Relaxed structures: amorphous In78Zn15Zr7 oxide

A learned potential made each cell by melting and quenching, and DFT then relaxed it at 0 K.

A cell of the glass, with its volume free (In32O60Zn6Zr3), relaxed in r2SCAN+rVV10:
101
Lattice="10.9497 0 0 0 10.9497 0 0 0 10.9497" pbc="T T T"
O 10.095 5.682 0.042
O 6.568 3.507 0.059
Zr 5.177 5.254 0.069
In 9.874 2.021 0.447
In 2.432 2.392 0.382
O 0.581 3.305 0.371
In 8.216 4.959 0.499
O 6.488 9.109 0.48
In 10.786 7.536 0.672
O 9.145 8.833 0.726
O 4.207 6.906 0.796
O 1.641 6.285 1.069
O 1.941 0.488 1.166
O 5.25 0.455 1.208
In 5.613 2.537 1.643
O 1.127 9.013 1.628
In 7.451 10.783 1.58
In 0.271 4.794 1.948
In 5.731 7.803 1.904
O 9.246 3.817 2.002
O 7.595 6.52 1.977
O 5.284 4.604 2.123
O 3.577 2.333 2.173
O 9.848 1.047 2.335
In 2.575 7.598 2.521
Zn 8.797 8.069 2.543
In 3.607 0.123 2.602
O 4.107 9.024 2.625
O 10.408 6.731 2.708
In 0.473 10.736 2.71
O 7.068 1.669 2.805
O 7.44 9.435 3.19
In 3.538 4.11 3.359
O 1.376 3.835 3.506
In 8.839 2.567 3.609
O 3.173 6.057 3.774
In 7.211 5.803 3.877
O 5.745 7.183 3.905
O 1.999 0.301 4.13
O 10.295 9.501 4.051
O 4.848 0.011 4.356
Zn 6.324 1.303 4.639
O 1.807 8.238 4.607
O 4.606 2.868 4.703
In 10.845 7.245 4.687
In 5.642 9.056 4.7
Zn 8.623 10.187 4.689
O 7.267 4.056 4.867
O 8.291 1.096 5.066
O 8.851 6.621 5.082
O 9.868 3.475 5.243
In 0.946 3.778 5.62
In 0.942 9.947 5.626
In 3.595 1.227 5.679
In 2.962 6.688 5.736
O 0.981 5.824 5.916
O 7.357 9.4 6.031
O 4.474 8.169 6.211
In 5.764 3.586 6.376
O 10.906 0.569 6.544
In 8.721 4.944 6.475
O 5.646 1.259 6.55
O 10.631 8.406 6.573
In 9.309 1.904 6.736
O 2.492 2.801 6.704
O 4.244 5.169 6.724
O 2.522 10.806 6.95
O 7.179 6.368 7.075
In 8.628 7.9 7.08
O 7.747 3.323 7.409
O 10.866 3.088 7.714
In 6.684 10.601 7.656
In 5.375 6.855 7.751
Zn 0.554 7.019 7.751
O 2.442 7.475 7.766
In 3.484 9.243 7.829
In 1.161 1.363 8.044
O 9.828 5.997 7.956
O 8.305 0.89 8.233
O 5.38 3.48 8.507
Zr 3.372 3.956 8.513
O 5.47 9.012 8.536
O 8.291 9.057 8.8
O 1.692 5.103 8.986
Zr 7.093 2.43 9.242
O 5.879 0.787 9.313
O 2.636 2.079 9.267
In 10.653 4.483 9.307
O 4.257 5.968 9.253
Zn 9.19 10.6 9.534
O 0.02 0.47 9.83
O 0.785 8.101 9.822
O 3.196 9.52 9.931
O 8.943 3.362 9.985
In 2.495 6.818 10.057
O 6.907 6.235 10.33
Zn 7.764 8.019 10.362
In 5.067 10.218 10.416
O 3.692 3.941 10.665
In 1.344 10.01 10.65
O 8.196 0.851 10.899

A cell of the glass, with its volume free (In32O60Zn6Zr3), relaxed in r2SCAN+rVV10:
101
Lattice="10.9978 0 0 0 10.9978 0 0 0 10.9978" pbc="T T T"
O 1.115 8.291 0.045
O 9.191 8.906 0.221
Zn 5.246 10.011 0.261
O 2.392 3.278 0.411
O 8.17 2.336 0.777
O 5.443 3.337 0.929
O 10.953 1.089 1.185
In 4.281 7.306 1.188
O 6.186 8.411 1.198
O 5.609 0.668 1.278
In 1.045 4.615 1.398
In 3.814 2.089 1.607
O 2.477 6.142 1.592
O 10.008 4.102 1.896
O 10.522 7.055 1.871
O 3.28 8.975 2.002
O 8.644 10.978 2.011
In 1.449 7.986 2.127
In 9.507 9.091 2.336
In 9.343 2.127 2.479
O 7.392 5.651 2.626
O 2.687 0.849 2.766
In 6.033 4.139 2.847
In 6.827 0.375 3.029
Zn 0.841 0.574 2.973
In 9.364 5.841 3.092
O 4.809 6.319 3.066
O 3.996 3.575 3.216
O 0.356 9.631 3.25
In 6.476 7.567 3.266
In 3.941 10.344 3.439
O 1.226 4.399 3.476
O 7.588 2.597 3.594
In 2.958 5.536 3.693
O 8.513 7.953 3.654
O 5.846 9.559 3.699
O 10.567 1.649 4.108
O 1.69 7.255 4.207
O 5.168 1.102 4.272
O 7.988 10.839 4.813
O 9.672 4.803 4.877
O 2.839 9.797 5.104
In 4.015 2.8 5.187
In 0.429 3.465 5.162
O 5.934 4.098 5.161
Zr 0.991 8.837 5.212
O 6.692 7.25 5.417
In 7.945 3.723 5.517
O 2.084 2.32 5.645
O 3.454 5.125 5.726
In 7.915 8.884 5.704
O 10.041 8.132 5.8
In 9.587 0.72 5.861
In 6.329 0.775 6.014
In 5.407 5.874 6.167
O 0.353 10.61 6.351
O 7.899 1.975 6.676
In 9.945 6.261 6.69
In 3.999 9.465 6.73
O 4.616 1.621 6.904
O 10.53 2.335 6.92
O 0.63 5.017 6.903
O 6.029 9.906 6.874
Zn 1.331 1.202 7.027
O 8.293 5.132 7.114
O 1.455 8.137 7.086
In 2.373 6.256 7.154
O 4.146 7.472 7.172
O 8.743 10.08 7.321
In 10.608 9.297 7.942
O 5.521 5.455 8.201
O 2.919 10.452 8.177
Zn 8.983 2.191 8.4
O 10.108 7.366 8.538
O 2.058 2.187 8.636
Zn 7.169 10.08 8.625
Zr 3.957 1.188 8.749
In 0.864 4.016 8.758
In 7.407 5.445 8.926
O 2.598 5.211 8.954
In 5.022 7.363 9.078
O 6.942 8.147 9.122
O 4.944 2.756 9.538
O 7.715 3.436 9.473
O 5.609 0.212 9.598
O 8.128 0.671 9.579
O 0.235 10.635 9.566
O 10.476 2.688 9.726
In 2.224 9.683 10.074
In 3.998 4.409 10.296
O 4.054 8.691 10.348
In 1.163 1.586 10.535
O 0.116 5.13 10.515
Zr 6.556 1.942 10.591
O 8.443 6.044 10.632
In 10.417 7.148 10.59
O 3.002 0.577 10.742
O 5.092 6.062 10.759
In 9.518 0.018 10.939
In 9.216 4.016 10.936
Zn 7.509 7.808 10.968

A cell of the glass, with its volume free (In32O60Zn6Zr3), relaxed in r2SCAN+rVV10:
101
Lattice="10.9248 0 0 0 10.9248 0 0 0 10.9248" pbc="T T T"
O 0.037 5.167 0.096
O 2.301 10.005 0.094
O 2.412 2.006 0.179
O 5.533 5.238 0.342
O 7.104 7.689 0.288
In 6.106 0.812 0.719
O 10.71 2.657 0.736
O 5.091 2.646 0.864
O 8.207 4.867 1.048
In 1.13 6.522 1.217
In 8.563 8.76 1.241
O 7.764 2.096 1.383
O 10.899 8.266 1.368
O 9.744 10.629 1.366
In 4.748 6.797 1.591
Zn 3.312 9.922 1.677
O 7.103 10.248 1.82
In 6.498 3.98 1.858
In 9.881 4.133 1.949
In 3.28 2.193 2.063
O 4.495 0.479 2.368
O 2.756 6.432 2.438
O 4.436 8.618 2.682
In 8.504 0.846 2.869
O 0.324 5.406 2.937
O 5.952 5.967 3.047
In 10.911 9.548 3.043
O 3.7 3.934 3.179
O 8.929 8.228 3.244
O 2.031 10.089 3.216
O 1.517 2.579 3.326
Zn 5.791 10.022 3.288
O 9.482 2.739 3.58
O 6.484 3.396 3.899
In 2.808 7.926 3.945
Zr 1.893 4.506 4.009
O 8.595 5.515 3.999
In 7.295 7.138 4.258
O 9.873 10.893 4.253
O 7.141 0.44 4.371
In 0.162 1.697 4.64
In 4.948 4.897 4.579
In 10.167 6.717 4.552
O 0.715 8.192 4.589
Zn 8.281 3.789 4.746
O 6.406 8.959 4.822
Zn 2.947 10.853 4.777
O 3.088 6.016 5.04
In 6.008 1.896 5.302
O 4.25 0.907 5.745
O 0.277 5.3 5.686
O 3.241 9.017 5.653
In 8.266 10.054 5.724
O 5.84 6.464 5.843
O 2.184 3.63 5.86
O 8.781 7.829 5.924
O 1.382 0.496 5.953
O 5.06 3.589 6.286
O 10.253 2.286 6.445
In 5.169 8.45 6.415
In 1.058 9.233 6.471
O 7.985 4.064 6.663
In 2.178 5.556 6.943
O 7.109 1.208 6.961
In 3.286 2.326 6.956
O 10.026 10.14 7.005
In 10.103 4.277 7.198
In 6.028 5.152 7.456
O 1.363 7.436 7.582
O 6.988 9.43 7.553
Zr 0.076 0.91 7.823
In 8.47 7.889 7.986
O 4.377 8.935 8.236
In 7.872 2.617 8.273
O 3.934 5.263 8.255
In 5.991 0.215 8.405
O 0.88 4.713 8.442
O 1.644 10.199 8.381
O 1.72 2.067 8.512
O 9.096 5.812 8.535
O 6.631 6.884 8.639
O 4.429 1.79 8.714
O 9.872 2.675 8.947
Zn 2.613 8.532 8.898
O 6.561 3.999 9.151
In 10.914 6.503 9.266
O 10.531 0.285 9.693
In 2.936 0.534 9.699
O 9.681 8.276 9.701
O 7.415 1.105 9.784
Zn 3.241 6.184 9.843
In 5.692 8.444 9.826
In 4.574 3.674 10.032
Zr 1.048 3.374 10.199
O 1.583 7.419 10.22
O 5.115 10.503 10.24
In 7.474 5.734 10.267
In 0.336 9.491 10.548
O 2.703 4.523 10.669
O 4.089 7.62 10.757
In 9.263 1.402 10.858

A cell of the glass, with its volume free (In32O60Zn6Zr3), relaxed in r2SCAN+rVV10:
101
Lattice="10.9951 0 0 0 10.9951 0 0 0 10.9951" pbc="T T T"
In 10.638 4.93 0.21
In 2.582 6.208 0.154
In 7.688 6.962 0.186
In 6.728 1.397 0.49
O 3.09 4.166 0.531
In 5.024 8.932 0.679
O 8.692 0.64 0.793
In 10.816 8.264 0.756
O 5.549 2.996 0.921
In 2.098 10.637 1.057
O 0.957 6.011 1.442
O 9.429 6.852 1.411
O 3.97 7.09 1.51
In 10.189 1.901 1.631
O 7.094 5.494 1.671
O 6.75 8.315 1.943
O 10 3.966 2.176
O 1.204 8.955 2.172
O 3.778 9.809 2.167
In 4.004 3.371 2.311
O 6.3 0.71 2.5
O 0.798 0.836 2.533
O 9.606 9.527 2.506
In 5.718 6.495 2.823
Zn 8.367 4.754 2.872
In 7.976 10.703 2.877
Zn 4.629 0.158 3.236
O 3.443 1.614 3.185
In 8.784 7.742 3.223
In 2.829 8.092 3.154
In 0.454 5.124 3.353
O 9.187 1.359 3.532
O 2.252 4.023 3.547
O 4.978 4.663 3.751
In 0.337 10.138 3.801
O 9.687 6.02 4.083
In 1.675 2.115 4.16
O 1.679 6.555 4.346
O 4.44 7.376 4.296
O 7.223 7.079 4.52
O 7.919 3.996 4.633
O 1.964 9.126 4.818
In 3.352 5.437 5.005
O 10.174 8.708 4.961
O 7.505 9.967 4.999
O 10.957 3.324 5.094
O 4.657 10.36 5.104
Zr 9.141 2.424 5.196
In 5.854 8.54 5.327
O 1.285 0.54 5.407
In 6.073 4.058 5.666
O 4.558 2.575 5.871
In 8.657 6.11 5.91
In 0.845 7.699 5.976
Zn 2.89 10.307 6.007
In 5.676 0.853 6.105
O 9.639 0.669 6.342
O 7.345 2.026 6.372
Zr 8.998 9.609 6.421
O 2.23 4.63 6.623
O 4.75 5.422 6.569
O 10.58 6.14 6.998
O 7.272 5.198 7.141
Zn 3.273 3.043 7.227
O 8.48 7.831 7.217
In 0.315 4.09 7.287
O 5.589 8.313 7.341
In 0.56 0.528 7.461
O 9.382 3.257 7.487
O 2.267 7.63 7.487
O 10.906 9.252 7.589
O 1.437 2.368 7.905
O 2.487 10.683 7.902
O 5.375 0.218 8
O 8.017 10.426 8.071
Zr 8.456 1.41 8.171
Zn 2.407 5.855 8.175
In 5.56 6.458 8.228
In 10.024 7.438 8.716
In 8.064 4.324 8.864
In 6.347 9.558 8.858
O 10.147 0.871 9.016
O 3.931 2.723 9.032
In 1.797 9.001 9.044
O 1.086 4.768 9.34
In 3.933 0.496 9.438
O 3.853 5.921 9.471
O 7.469 2.411 9.623
O 6.473 5.283 9.772
O 9.214 5.738 9.871
In 1.854 2.883 10.037
O 0.873 7.365 10.069
O 6.128 7.907 10.091
In 4.87 4.087 10.297
O 9.119 8.607 10.266
O 3.353 9.486 10.38
Zn 9.669 10.547 10.364
O 5.763 10.744 10.623
O 0.553 10.04 10.702
O 2.74 1.244 10.961
O 10.977 2.869 10.976

A cell of the glass, with its volume free (In32O59Zn7Zr2), relaxed in r2SCAN+rVV10:
100
Lattice="10.9174 0 0 0 10.9174 0 0 0 10.9174" pbc="T T T"
O 9.26 1.249 0.246
O 3.227 9.87 0.221
O 6.357 10.644 0.223
In 4.79 3.307 0.286
In 1.829 5.804 0.296
O 0.204 9.278 0.273
O 5.739 5.148 0.389
In 2.695 0.919 0.524
O 8.336 8.822 0.577
O 9.487 3.81 0.839
O 10.836 6.594 0.856
O 5.608 7.979 1.037
O 6.798 2.523 1.061
O 2.932 4.242 1.08
O 8.118 6.135 1.13
In 9.539 10.432 1.202
O 2.424 7.304 1.613
O 1.126 1.644 1.769
O 4.012 1.954 1.816
Zn 8.633 2.484 2.016
In 3.817 8.793 1.997
In 5.825 0.961 2.1
In 6.31 6.254 2.13
Zn 7.005 9.263 2.083
In 0.651 8.254 2.152
In 9.709 5.373 2.26
O 7.828 0.14 2.474
In 2.267 3.327 2.803
O 5.256 10.048 2.947
O 2.09 9.704 3.046
O 10.227 9.701 3.067
O 0.299 4.309 3.365
O 8.343 4.028 3.52
O 7.239 7.859 3.467
In 0.819 0.484 3.646
O 9.89 1.618 3.572
O 10.424 7.021 3.591
O 5.515 5.266 3.713
O 6.13 1.834 4.116
O 4.058 7.811 4.059
In 8.063 0.925 4.416
O 2.528 1.85 4.357
In 9.038 8.441 4.373
O 2.536 4.836 4.535
In 5.786 8.905 4.703
In 6.624 3.91 4.813
In 9.934 3.358 4.879
In 0.749 5.904 4.891
Zn 4.142 5.949 4.902
In 2.622 9.039 5.046
O 7.692 10.036 5.256
In 4.5 1.309 5.384
O 0.98 10.273 5.507
O 4.327 10.124 5.795
O 8.337 2.342 5.929
O 4.591 3.44 5.872
In 2.353 3.283 6.016
O 10.159 5.111 6.123
O 1.415 7.544 6.052
O 0.325 2.317 6.255
O 9.151 8.069 6.425
O 6.402 8.076 6.542
O 6.883 4.878 6.712
O 3.898 6.545 6.742
Zn 1.276 0.635 7.007
In 0.055 8.841 7.083
O 2.936 1.525 7.195
O 5.572 1.352 7.318
In 7.603 9.708 7.348
In 9.526 1.545 7.523
O 1.703 4.575 7.51
In 7.644 6.622 7.569
Zn 2.247 6.423 7.746
In 4.607 8.172 7.706
In 5.624 3.495 7.75
O 10.713 10.722 7.915
In 10.559 4.724 8.171
O 2.922 9.545 8.185
Zr 4.221 0.393 8.419
O 8.026 0.454 8.425
O 5.673 9.782 8.642
O 0.422 7.667 8.804
O 9.752 2.982 8.926
O 8.178 8.403 8.941
Zn 2.355 3.429 9.109
O 8.935 5.811 9.114
O 5.921 7.1 9.088
O 4.162 4.123 9.195
O 6.863 3.233 9.402
O 2.904 6.88 9.638
O 1.647 1.737 9.821
Zn 4.633 5.935 9.877
In 1.9 8.822 9.903
O 4.427 1.474 10.04
O 0.844 4.459 9.987
In 7.342 1.339 10.164
In 9.706 7.59 10.268
Zr 6.583 8.796 10.288
In 7.849 4.609 10.594
In 10.867 2.582 10.726

A cell of the glass, with its volume free (In32O60Zn6Zr3), relaxed in r2SCAN+rVV10:
101
Lattice="10.9403 0 0 0 10.9403 0 0 0 10.9403" pbc="T T T"
O 10.192 0.535 0.031
O 6.329 3.669 0.117
Zn 5.796 1.649 0.404
O 1.106 2.851 0.416
O 9.363 3.678 0.38
O 0.603 5.656 0.614
O 2.17 8.114 0.557
O 5.137 8.093 0.618
O 8.025 6.225 1.006
O 2.169 10.84 0.974
O 5.117 10.848 1.194
Zn 10.455 2.01 1.415
O 10.37 8.726 1.392
O 7.744 9.116 1.385
In 2.133 4.408 1.477
In 3.62 9.262 1.616
In 5.734 4.169 2.078
In 0.84 7.349 2.144
O 3.804 3.505 2.226
In 9.16 4.801 2.187
In 6.549 7.599 2.249
O 6.278 2.098 2.321
O 5.183 6.093 2.527
In 9.141 10.116 2.627
O 10.757 0.571 2.829
Zn 1.595 10.864 2.887
O 9.477 2.858 2.999
O 2.109 5.937 3.031
Zr 5.498 0.375 3.209
O 7.397 4.49 3.334
O 10.217 6.205 3.318
O 1.918 8.928 3.255
O 5.176 9.246 3.336
O 1.176 3.379 3.37
O 3.3 0.652 3.528
O 7.516 0.154 3.65
Zn 3.007 2.705 3.712
Zn 3.84 5.947 3.881
In 7.683 2.312 4.014
O 7.208 7.493 4.287
In 10.866 1.993 4.48
O 9.631 9.407 4.51
In 0.78 5.181 4.588
O 5.369 1.496 4.956
In 9.258 7.401 4.963
In 6.8 5.526 5.106
O 3.761 7.414 5.145
O 4.856 4.804 5.252
In 1.938 8.471 5.313
In 5.509 8.71 5.414
O 1.101 0.581 5.636
O 9.061 1.586 5.58
O 3.008 2.786 5.627
O 0.3 7.086 5.626
In 3.236 0.661 5.66
O 7.066 3.411 5.789
O 10.899 3.665 5.928
O 2.206 5.415 6.065
In 8.64 10.416 6.076
O 8.584 5.662 6.24
O 3.694 9.671 6.24
Zr 5.053 2.992 6.379
O 6.63 10.186 6.573
In 8.939 3.571 6.719
O 5.922 7.041 6.717
In 3.957 6.17 6.881
O 8.988 8.29 6.949
In 1.782 3.739 7.181
O 1.244 9.017 7.25
O 4.06 1.33 7.454
In 0.612 0.279 7.615
In 10.74 7.328 7.731
O 3.86 4.244 7.813
O 9.545 0.115 7.919
In 7.502 7.191 8.037
In 5.81 0.487 8.127
O 6.064 2.786 8.213
In 3.167 9.318 8.282
O 1.08 2.336 8.597
O 0.827 5.371 8.565
O 3.409 7.264 8.708
O 9.067 3.237 8.779
O 9.047 6.194 9.17
O 4.879 9.918 9.207
O 6.104 5.7 9.276
O 1.799 10.655 9.255
In 8.915 1.243 9.529
Zr 4.845 3.889 9.541
O 7.65 8.569 9.592
O 0.062 8.05 9.713
In 10.901 3.969 9.881
O 6.975 0.694 9.975
In 1.824 6.587 10.04
In 7.879 4.765 10.174
Zn 4.754 6.772 10.254
In 2.29 1.432 10.367
O 4.151 2.204 10.364
O 3.453 5.181 10.637
In 6.336 9.673 10.739
In 9.089 7.733 10.845
In 0.651 9.756 10.881
